Relaxed structures from a DFT study of these cases:
- the reaction Mo(C6H6)2 → Mo(C6H6)* + C6H6 on amorphous Si3N4 with 4.3 NH2 and 4.3 NH per nm²
- Mo(C6H6)2 adsorbed on amorphous Si3N4 with 4.3 NH2 and 4.3 NH per nm²
- the reaction N-H* + Mo(C6H6)2 → N-Mo(C6H6)(C6H6·H)* on amorphous Si3N4 with 4.3 NH2 and 4.3 NH per nm²

They can include metastable forms and reference structures, such as a clean host or a free molecule. Learned potentials proposed many of the starting structures, and made any amorphous part.

A slab (C12H40MoN46Si31), relaxed in r2SCAN+rVV10 with the first 39 atoms held:
130
Lattice="10.7284 0 0 0.5929 10.8538 0 0 0 30" pbc="T T F"
H 2.188 4.547 6
H 5.754 2.33 6.18
H 10.494 4.26 6.169
H 3.997 7.335 6.398
H 6.981 8.052 6.418
H 3.483 2.948 6.589
H 6.258 10.457 6.727
H 5.228 4.858 6.786
Si 1.007 4.578 6.898
H 1.956 8.568 7.009
H 10.335 1.802 7.178
N 3.734 6.919 7.282
Si 5.192 1.868 7.478
N 3.711 2.662 7.536
N 8.811 6.255 7.483
H 2.967 10.382 7.474
N 5.474 0.144 7.553
H 8.732 0.884 7.606
H 11.187 8.916 7.608
N 0.959 6.191 7.706
Si 7.428 7.49 7.714
N 8.138 0.096 7.828
Si 4.791 5.75 7.882
Si 2.231 7.385 7.867
N 10.335 8.554 8.019
N 1.193 3.546 8.276
Si 10.277 6.88 8.401
N 3.258 10.443 8.433
Si 10.619 2.415 8.501
N 6.178 6.616 8.522
Si 6.696 0.455 8.708
N 6.376 2.136 8.84
Si 2.89 3.427 8.774
Si 9.291 9.658 8.783
Si 8.696 4.95 8.914
N 7.897 8.588 8.904
N 9.094 3.269 8.985
N 3.942 4.813 9.137
N 2.371 7.853 9.543
N 0.539 1.14 9.55
Si 2.259 0.8 9.61
Si 3.47 9.263 9.637
Si 7.491 3.033 9.84
N 9.81 5.949 9.786
N 7.274 4.75 9.895
N 3.059 2.274 10.013
N 4.974 8.642 9.98
Si 6.622 8.933 10.004
Si 6.411 6.206 10.221
N 7.102 10.535 10.335
N 9.653 10.531 10.293
Si 3.916 5.085 10.828
N 3.4 10.566 10.804
Si 10.535 0.264 10.883
Si 1.996 7.077 11.114
N 6.936 7.651 11.149
N 5.001 6.277 11.235
N 2.312 5.349 11.323
N 7.775 2.453 11.456
Si 10.054 5.748 11.455
Si 8.439 10.298 11.471
Si 3.631 2.461 11.641
N 4.649 3.782 11.607
Si 4.786 7.957 11.618
N 0.965 9.678 11.59
N 0.4 7.056 11.737
N 10.533 4.132 11.91
N 3.078 8.029 12.133
N 4.711 1.253 12.223
N 10.487 1.352 12.253
Si 9.429 2.76 12.264
N 8.975 8.827 12.29
Si 4.324 10.707 12.272
Si 10.648 8.564 12.398
Si 6.423 1.727 12.519
H 5.037 4.051 12.504
Si 1.456 4.32 12.51
N 8.705 6.021 12.473
N 2.225 2.74 12.641
Si 7.915 7.508 12.563
N 5.223 9.292 12.687
N 7.271 0.269 12.844
Si 2.13 9.366 12.835
H 6.188 9.588 12.801
H 8.462 5.249 13.083
Si 1.264 1.418 13.238
N 2.906 10.84 13.315
H 2.326 5.85 13.786
H 8.155 10.823 13.761
N 6.213 2.691 13.905
N 8.967 3.116 13.894
N 0.846 8.801 13.862
N 1.598 5.181 14.037
H 4.561 7.13 14.132
N 7.184 7.553 14.106
H 8.494 2.339 14.345
H 6.887 3.353 14.251
H 6.485 8.24 14.344
H 5.341 2.66 14.405
H 9.847 3.209 14.4
H 5.452 4.899 14.498
H 0.978 8.052 14.536
H 6.947 6.681 14.557
N 0.759 1.848 14.827
C 4.178 6.514 14.932
H 9.175 5.311 14.957
C 4.66 5.281 15.128
H 0.331 1.098 15.355
H 1.467 2.3 15.392
H 3.618 3.513 15.74
H 9.733 7.615 15.724
H 2.916 8.128 15.655
C 3.131 7.07 15.77
C 9.699 5.439 15.893
Mo 1.256 5.628 15.986
C 4.103 4.388 16.197
H 9.847 3.302 16.293
C 10.064 6.758 16.299
C 10.145 4.297 16.582
H 4.927 3.971 16.798
C 2.982 6.503 17.065
C 3.147 5.101 17.152
C 10.783 6.934 17.502
C 0.25 4.488 17.709
H 2.737 7.101 17.934
H 11.012 7.928 17.862
H 3.042 4.636 18.127
C 0.451 5.796 18.225
H 0.633 3.633 18.25
H 1.097 5.923 19.087

A slab (C6H34MoN46Si31), relaxed in r2SCAN+rVV10 with the first 39 atoms held:
118
Lattice="10.7284 0 0 0.5929 10.8538 0 0 0 30" pbc="T T F"
H 2.188 4.547 6
H 5.754 2.33 6.18
H 10.494 4.261 6.169
H 3.997 7.335 6.398
H 6.981 8.052 6.417
H 3.483 2.948 6.589
H 6.258 10.457 6.727
H 5.228 4.859 6.786
Si 1.007 4.577 6.898
H 1.956 8.568 7.009
H 10.335 1.802 7.178
N 3.734 6.919 7.282
Si 5.192 1.868 7.478
N 3.711 2.662 7.536
N 8.811 6.255 7.483
H 2.967 10.382 7.474
N 5.474 0.144 7.553
H 8.732 0.884 7.606
H 11.187 8.916 7.608
N 0.959 6.191 7.706
Si 7.428 7.49 7.714
N 8.138 0.096 7.828
Si 4.791 5.75 7.882
Si 2.231 7.385 7.867
N 10.335 8.554 8.019
N 1.193 3.546 8.275
Si 10.277 6.88 8.401
N 3.258 10.443 8.433
Si 10.619 2.415 8.501
N 6.178 6.616 8.522
Si 6.697 0.455 8.707
N 6.376 2.136 8.839
Si 2.889 3.427 8.774
Si 9.291 9.658 8.783
Si 8.696 4.95 8.914
N 7.897 8.588 8.904
N 9.094 3.269 8.985
N 3.942 4.813 9.137
N 2.371 7.853 9.543
Si 2.257 0.797 9.613
N 0.536 1.143 9.57
Si 3.471 9.263 9.64
Si 7.492 3.032 9.846
N 9.804 5.966 9.783
N 7.281 4.753 9.908
N 3.071 2.265 10
N 4.973 8.641 9.984
Si 6.62 8.937 10.006
Si 6.402 6.206 10.217
N 7.107 10.535 10.34
N 9.656 10.518 10.306
Si 3.915 5.079 10.822
N 3.402 10.567 10.81
Si 10.534 0.256 10.906
Si 1.995 7.07 11.115
N 4.994 6.271 11.225
N 6.922 7.651 11.151
N 2.295 5.332 11.271
Si 10.044 5.755 11.443
N 7.773 2.46 11.467
Si 8.439 10.301 11.489
Si 3.65 2.435 11.625
N 4.632 3.78 11.611
Si 4.788 7.945 11.626
N 0.966 9.667 11.62
N 10.506 4.116 11.812
N 0.404 7.039 11.773
N 3.08 8.011 12.141
N 4.731 1.245 12.23
N 10.472 1.343 12.288
Si 9.444 2.764 12.286
N 8.966 8.82 12.317
Si 4.337 10.699 12.277
Si 1.432 4.231 12.367
Si 10.642 8.556 12.429
Si 6.441 1.745 12.543
H 5.073 4.02 12.492
N 8.735 6.045 12.505
N 2.217 2.687 12.594
Si 7.885 7.505 12.565
N 5.227 9.282 12.688
H 6.19 9.559 12.846
N 7.308 0.299 12.867
H 8.234 5.246 12.868
Si 2.143 9.346 12.86
Si 1.263 1.387 13.252
N 2.924 10.822 13.326
H 8.112 10.784 13.782
N 6.174 2.781 13.875
N 9.106 3.118 13.935
N 0.851 8.797 13.882
N 1.433 4.91 13.973
H 1.157 5.886 14.015
N 6.977 7.401 14.003
H 6.864 3.377 14.296
H 9.024 4.078 14.317
H 6.219 8.014 14.258
H 2.34 4.839 14.424
H 8.6 2.47 14.519
H 5.367 2.63 14.459
H 0.915 8.172 14.673
H 7.438 7.014 14.814
N 0.821 1.709 14.91
H 10.733 1.178 15.196
H 1.561 1.435 15.549
Mo 10.796 3.854 15.545
H 9.654 6.636 16.105
H 8.069 4.697 16.421
C 10.012 5.695 16.517
H 1.366 6.318 16.624
C 9.117 4.593 16.714
C 0.656 5.521 16.848
C 9.554 3.381 17.333
C 1.137 4.304 17.415
H 8.854 2.574 17.532
C 0.21 3.233 17.627
H 2.186 4.191 17.667
H 0.572 2.282 18.012

A slab (C12H40MoN46Si31), relaxed in r2SCAN+rVV10 with the first 39 atoms held:
130
Lattice="10.7284 0 0 0.5929 10.8538 0 0 0 30" pbc="T T F"
H 2.188 4.547 6
H 5.754 2.33 6.18
H 10.494 4.261 6.169
H 3.997 7.335 6.398
H 6.981 8.052 6.417
H 3.483 2.948 6.589
H 6.258 10.457 6.727
H 5.228 4.859 6.786
Si 1.007 4.577 6.898
H 1.956 8.568 7.009
H 10.335 1.802 7.178
N 3.734 6.919 7.282
Si 5.192 1.868 7.478
N 3.711 2.662 7.536
N 8.811 6.255 7.483
H 2.967 10.382 7.474
N 5.474 0.144 7.553
H 8.732 0.884 7.606
H 11.187 8.916 7.608
N 0.959 6.191 7.706
Si 7.428 7.49 7.714
N 8.138 0.096 7.828
Si 4.791 5.75 7.882
Si 2.231 7.385 7.867
N 10.335 8.554 8.019
N 1.193 3.546 8.275
Si 10.277 6.88 8.401
N 3.258 10.443 8.433
Si 10.619 2.415 8.501
N 6.178 6.616 8.522
Si 6.697 0.455 8.707
N 6.376 2.136 8.839
Si 2.889 3.427 8.774
Si 9.291 9.658 8.783
Si 8.696 4.95 8.914
N 7.897 8.588 8.904
N 9.094 3.269 8.985
N 3.942 4.813 9.137
N 2.371 7.853 9.543
Si 2.258 0.791 9.622
N 0.537 1.138 9.561
Si 3.487 9.256 9.631
Si 7.493 3.032 9.839
N 9.791 5.978 9.786
N 7.278 4.744 9.891
N 3.077 2.255 9.996
N 4.987 8.629 9.982
Si 6.641 8.927 10.035
Si 6.431 6.202 10.217
N 7.097 10.538 10.342
N 9.632 10.529 10.312
Si 3.923 5.082 10.827
N 3.414 10.55 10.83
Si 10.502 0.288 10.891
Si 1.974 7.039 11.087
N 7.011 7.61 11.125
N 5.02 6.269 11.237
N 2.295 5.321 11.279
Si 10.024 5.76 11.443
N 7.773 2.478 11.464
Si 8.417 10.344 11.515
Si 3.632 2.444 11.631
N 4.621 3.782 11.615
Si 4.747 7.935 11.595
N 0.947 9.702 11.606
N 10.5 4.128 11.791
N 0.391 7.056 11.756
N 3.065 7.973 12.088
N 4.73 1.277 12.254
N 10.444 1.376 12.258
Si 9.413 2.795 12.279
Si 4.393 10.708 12.284
Si 1.416 4.229 12.379
Si 10.654 8.577 12.42
N 8.98 8.872 12.374
Si 6.442 1.79 12.549
H 5.088 3.995 12.493
N 8.72 6.043 12.514
N 2.189 2.677 12.573
Si 7.922 7.534 12.571
N 5.259 9.275 12.586
Si 2.189 9.342 12.731
N 7.346 0.386 12.885
Si 1.208 1.369 13.234
H 8.557 5.339 13.225
N 2.908 10.813 13.323
H 5.79 9.117 13.438
N 6.207 2.899 13.831
H 7.905 10.741 13.761
N 9.066 3.249 13.914
N 0.995 8.681 13.854
N 1.287 4.821 14.001
H 0.816 5.705 14.139
N 7.08 7.705 14.064
H 7.014 3.387 14.199
H 9.86 3.74 14.32
H 1.253 7.804 14.293
H 6.478 6.972 14.411
H 5.526 2.668 14.539
H 8.806 2.502 14.554
H 2.114 4.788 14.581
H 3.817 8.817 14.712
H 9.393 10.155 14.673
H 7.6 8.108 14.833
N 0.951 1.647 14.929
H 10.774 1.956 15.283
H 1.677 2.166 15.414
Mo 1.554 10.326 15.424
C 9.962 10.479 15.533
H 3.591 0.258 15.694
C 3.376 9.045 15.683
H 8.003 1.316 16.072
H 3.209 6.924 16.124
C 8.971 0.844 16.24
H 10.335 8.37 16.196
C 3.621 10.379 16.282
C 10.525 9.425 16.365
C 3.317 7.913 16.57
C 9.818 1.256 17.208
C 0.284 0.416 17.411
C 0.678 9.841 17.376
C 3.885 10.405 17.698
H 9.606 2.095 17.863
C 3.441 8.031 17.921
H 1.185 9.146 18.032
H 3.631 0.484 18.14
H 1.061 0.779 18.076
C 3.746 9.307 18.492
H 3.377 7.157 18.559
H 3.932 9.383 19.557

A slab (H28N46Si31), relaxed in r2SCAN+rVV10 with the first 39 atoms held:
105
Lattice="10.7284 0 0 0.5929 10.8538 0 0 0 30" pbc="T T F"
H 2.188 4.547 6
H 5.754 2.33 6.18
H 10.494 4.26 6.169
H 3.997 7.335 6.398
H 6.981 8.052 6.418
H 3.483 2.948 6.589
H 6.258 10.457 6.727
H 5.228 4.857 6.786
Si 1.007 4.577 6.898
H 1.956 8.568 7.009
H 10.335 1.802 7.178
N 3.734 6.919 7.282
Si 5.192 1.867 7.478
N 3.711 2.662 7.536
N 8.811 6.255 7.483
H 2.967 10.382 7.474
N 5.474 0.144 7.553
H 8.732 0.883 7.606
H 11.187 8.915 7.608
N 0.959 6.191 7.706
Si 7.428 7.489 7.714
N 8.138 0.096 7.828
Si 4.791 5.75 7.882
Si 2.231 7.385 7.867
N 10.335 8.553 8.019
N 1.193 3.546 8.276
Si 10.277 6.88 8.401
N 3.258 10.443 8.433
Si 10.619 2.414 8.501
N 6.178 6.615 8.522
Si 6.696 0.455 8.708
N 6.376 2.135 8.84
Si 2.89 3.426 8.774
Si 9.291 9.658 8.783
Si 8.696 4.949 8.914
N 7.897 8.588 8.904
N 9.094 3.268 8.985
N 3.942 4.812 9.137
N 2.371 7.853 9.543
Si 2.254 0.795 9.612
N 0.534 1.142 9.566
Si 3.473 9.262 9.638
Si 7.493 3.032 9.843
N 9.795 5.968 9.786
N 7.275 4.748 9.897
N 3.073 2.262 9.996
N 4.974 8.639 9.99
Si 6.623 8.93 10.008
Si 6.407 6.202 10.218
N 7.101 10.532 10.34
N 9.649 10.516 10.303
Si 3.916 5.081 10.821
N 3.397 10.563 10.811
Si 10.522 0.266 10.902
Si 1.999 7.075 11.108
N 6.937 7.64 11.146
N 4.997 6.271 11.228
N 2.303 5.344 11.282
Si 10.056 5.751 11.447
N 7.773 2.462 11.466
Si 8.433 10.294 11.488
Si 3.636 2.435 11.625
N 4.629 3.776 11.61
Si 4.783 7.946 11.631
N 0.959 9.682 11.623
N 0.411 7.049 11.743
N 10.532 4.109 11.801
N 3.077 8.015 12.145
N 4.718 1.245 12.23
N 10.447 1.354 12.276
Si 9.426 2.79 12.269
N 8.965 8.82 12.315
Si 4.326 10.698 12.279
Si 1.454 4.259 12.395
Si 10.64 8.552 12.41
Si 6.428 1.74 12.527
H 5.049 4.043 12.492
N 8.75 6.036 12.511
N 2.203 2.682 12.582
Si 7.897 7.487 12.561
N 5.224 9.284 12.694
H 6.188 9.575 12.828
N 7.269 0.279 12.857
Si 2.133 9.351 12.856
H 8.524 5.275 13.144
Si 1.238 1.39 13.237
N 2.91 10.828 13.33
H 8.167 10.844 13.773
N 6.233 2.745 13.895
N 9.009 3.286 13.878
N 0.846 8.776 13.876
N 1.462 4.985 13.959
H 1.837 5.917 14.045
N 6.978 7.407 14.001
H 6.819 3.542 14.083
H 6.243 8.053 14.241
H 5.35 2.759 14.376
H 9.829 3.616 14.378
H 8.515 2.625 14.464
H 0.934 8.073 14.594
H 1.722 4.401 14.739
N 0.752 1.796 14.843
H 7.429 7.025 14.818
H 10.6 1.387 15.126
H 1.448 1.549 15.536

A slab (C12H40MoN46Si31), relaxed in r2SCAN+rVV10 with the first 39 atoms held:
130
Lattice="10.7284 0 0 0.5929 10.8538 0 0 0 30" pbc="T T F"
H 2.188 4.547 6
H 5.754 2.33 6.18
H 10.494 4.26 6.169
H 3.997 7.335 6.398
H 6.981 8.052 6.418
H 3.483 2.948 6.589
H 6.258 10.457 6.727
H 5.228 4.858 6.786
Si 1.007 4.578 6.898
H 1.956 8.568 7.009
H 10.335 1.802 7.178
N 3.734 6.919 7.282
Si 5.192 1.868 7.478
N 3.711 2.662 7.536
N 8.811 6.255 7.483
H 2.967 10.382 7.474
N 5.474 0.144 7.553
H 8.732 0.884 7.606
H 11.187 8.916 7.608
N 0.959 6.191 7.706
Si 7.428 7.49 7.714
N 8.138 0.096 7.828
Si 4.791 5.75 7.882
Si 2.231 7.385 7.867
N 10.335 8.554 8.019
N 1.193 3.546 8.276
Si 10.277 6.88 8.401
N 3.258 10.443 8.433
Si 10.619 2.415 8.501
N 6.178 6.616 8.522
Si 6.696 0.455 8.708
N 6.376 2.136 8.84
Si 2.89 3.427 8.774
Si 9.291 9.658 8.783
Si 8.696 4.95 8.914
N 7.897 8.588 8.904
N 9.094 3.269 8.985
N 3.942 4.813 9.137
N 2.371 7.853 9.543
N 0.538 1.134 9.547
Si 2.259 0.799 9.612
Si 3.475 9.263 9.64
Si 7.498 3.029 9.841
N 9.789 5.973 9.777
N 7.281 4.75 9.909
N 3.061 2.272 10.012
N 4.98 8.643 9.986
Si 6.626 8.936 10.008
Si 6.407 6.204 10.216
N 7.108 10.535 10.343
N 9.659 10.514 10.301
Si 3.924 5.073 10.831
N 3.407 10.569 10.812
Si 10.54 0.26 10.888
Si 2.013 7.067 11.121
N 5 6.273 11.224
N 6.935 7.647 11.152
N 2.328 5.341 11.359
Si 10.054 5.749 11.425
N 7.798 2.444 11.451
Si 8.446 10.286 11.485
Si 3.631 2.456 11.644
N 4.654 3.77 11.601
Si 4.8 7.952 11.625
N 0.968 9.678 11.612
N 0.41 7.043 11.722
N 10.521 4.111 11.762
N 3.096 8.022 12.135
N 10.497 1.352 12.249
Si 9.461 2.762 12.235
N 4.718 1.261 12.255
N 8.985 8.813 12.313
Si 4.333 10.708 12.284
Si 10.662 8.545 12.405
Si 6.449 1.732 12.522
H 5.149 3.99 12.46
Si 1.408 4.282 12.474
N 8.775 6.047 12.533
N 2.21 2.732 12.631
Si 7.905 7.499 12.564
N 5.231 9.291 12.696
Si 2.144 9.351 12.837
H 6.193 9.584 12.843
N 7.267 0.256 12.856
H 8.358 5.24 12.983
Si 1.26 1.396 13.276
N 2.913 10.826 13.331
H 3.822 5.501 13.553
H 7.636 0.015 13.763
N 6.318 2.826 13.816
N 9.112 3.165 13.89
H 0.32 5.617 13.915
N 0.892 8.723 13.861
N 6.981 7.413 13.995
H 7.156 3.31 14.121
N 1.088 4.964 14.051
H 6.225 8.032 14.237
H 9.89 3.708 14.26
H 9.008 2.354 14.49
H 5.642 2.682 14.546
H 1.085 7.924 14.454
H 3.673 3.247 14.554
C 3.857 5.394 14.628
H 7.36 6.93 14.793
N 0.807 1.61 14.917
H 3.73 7.554 14.939
H 9.25 5.482 15.122
C 3.763 4.113 15.195
H 0.69 2.544 15.285
C 3.697 6.578 15.406
H 1.363 1.054 15.552
Mo 1.966 5.306 15.908
H 10.599 7.483 15.883
C 9.496 5.607 16.183
C 10.708 6.497 16.325
H 8.994 3.482 16.61
C 3.618 3.979 16.605
H 8.6 6.082 16.624
C 9.711 4.271 16.806
C 3.753 6.432 16.828
H 3.576 3.001 17.067
C 3.791 5.155 17.4
C 0.795 6.401 17.472
H 3.746 7.31 17.46
C 10.787 4.034 17.582
H 1.281 7.253 17.93
H 0.226 3.041 17.987
C 0.999 5.079 17.952
H 3.744 5.068 18.478
H 1.605 4.908 18.829
